Relaxed structures: Pm-3m ScPt3(111) on P-6m2 WC(11-20)

1 cell of ScPt3(111) on 2 of WC(11-20), with [1-10] along [0001]; the film is strained by +3.4% and +0.8% in the plane and −1.3% along its normal. The learned potential PET-MAD placed the film on the substrate, for up to three pairs of terminations. DFT then relaxed up to 6 Å on each side of the interface, with the rest of the substrate held and the rest of the film rigid, and the same atoms of each slab alone.

The interface (16 C, 18 Pt, 6 Sc and 16 W atoms), relaxed in r2SCAN+rVV10:
56
Lattice="-5.6658 0 0 -2.8329 -5.0315 0 0 0 38.4" pbc="T T F"
C -7.081 -4.07 7.529
C -4.248 -4.07 7.529
W -5.666 -2.609 7.496
W -2.833 -2.609 7.496
W -5.665 -5.025 8.793
W -2.832 -5.025 8.793
C -4.25 -1.667 8.824
C -1.417 -1.667 8.824
C -7.084 -4.196 10.294
C -4.251 -4.196 10.294
W -5.666 -2.506 10.294
W -2.833 -2.506 10.294
C -4.252 -1.681 11.743
C -1.419 -1.681 11.743
W -5.665 0 11.739
W -2.832 0 11.739
C -7.081 -4.19 13.189
C -4.25 -4.19 13.19
W -5.666 -2.515 13.195
W -2.834 -2.514 13.199
W -5.665 -5.03 14.636
W -2.833 -5.025 14.636
C -4.249 -1.676 14.646
C -1.417 -1.676 14.646
C -7.09 -4.181 16.102
C -4.24 -4.18 16.103
W -5.666 -2.497 16.102
W -2.833 -2.51 16.123
C -4.264 -1.59 17.473
C -1.401 -1.589 17.474
W -5.666 -0.003 17.5
W -2.833 -0.006 17.52
Pt -5.67 -2.526 18.888
Sc -2.837 -2.278 19.564
Pt -7.101 -4.726 19.751
Pt -4.236 -4.728 19.752
Pt -2.833 -3.775 21.935
Sc -5.667 -3.689 21.946
Pt -4.244 -1.28 21.902
Pt -1.42 -1.28 21.903
Pt -7.087 -2.921 24.178
Pt -4.254 -2.921 24.178
Sc -5.67 -0.405 24.178
Pt -2.837 -0.405 24.178
Pt -7.086 -4.598 26.441
Pt -4.254 -4.598 26.441
Pt -5.67 -2.082 26.441
Sc -2.837 -2.082 26.441
Pt -2.837 -3.757 28.681
Sc -5.671 -3.743 28.712
Pt -4.254 -1.23 28.684
Pt -1.418 -1.229 28.683
Pt -7.052 -2.919 30.916
Pt -4.28 -2.921 30.916
Sc -5.668 -0.388 30.936
Pt -2.836 -0.321 30.92

The strained slab of Pm-3m ScPt3(111) alone (18 Pt and 6 Sc atoms), relaxed in r2SCAN+rVV10:
24
Lattice="-5.6658 0 0 -2.8329 -5.0315 0 0 0 25.6" pbc="T T F"
Pt -7.067 -4.62 7.213
Pt -4.28 -4.628 7.21
Pt -5.68 -2.163 7.213
Sc -2.843 -2.121 7.165
Sc -5.67 -3.782 9.39
Pt -2.84 -3.77 9.432
Pt -4.25 -1.267 9.428
Pt -1.422 -1.262 9.43
Pt -7.085 -2.922 11.669
Pt -4.252 -2.922 11.669
Sc -5.668 -0.406 11.669
Pt -2.835 -0.406 11.669
Pt -7.085 -4.599 13.932
Pt -4.252 -4.599 13.932
Pt -5.668 -2.083 13.932
Sc -2.835 -2.083 13.932
Pt -2.835 -3.758 16.172
Sc -5.669 -3.744 16.203
Pt -4.252 -1.231 16.175
Pt -1.416 -1.23 16.174
Pt -7.05 -2.921 18.407
Pt -4.278 -2.922 18.407
Sc -5.666 -0.39 18.427
Pt -2.834 -0.322 18.411
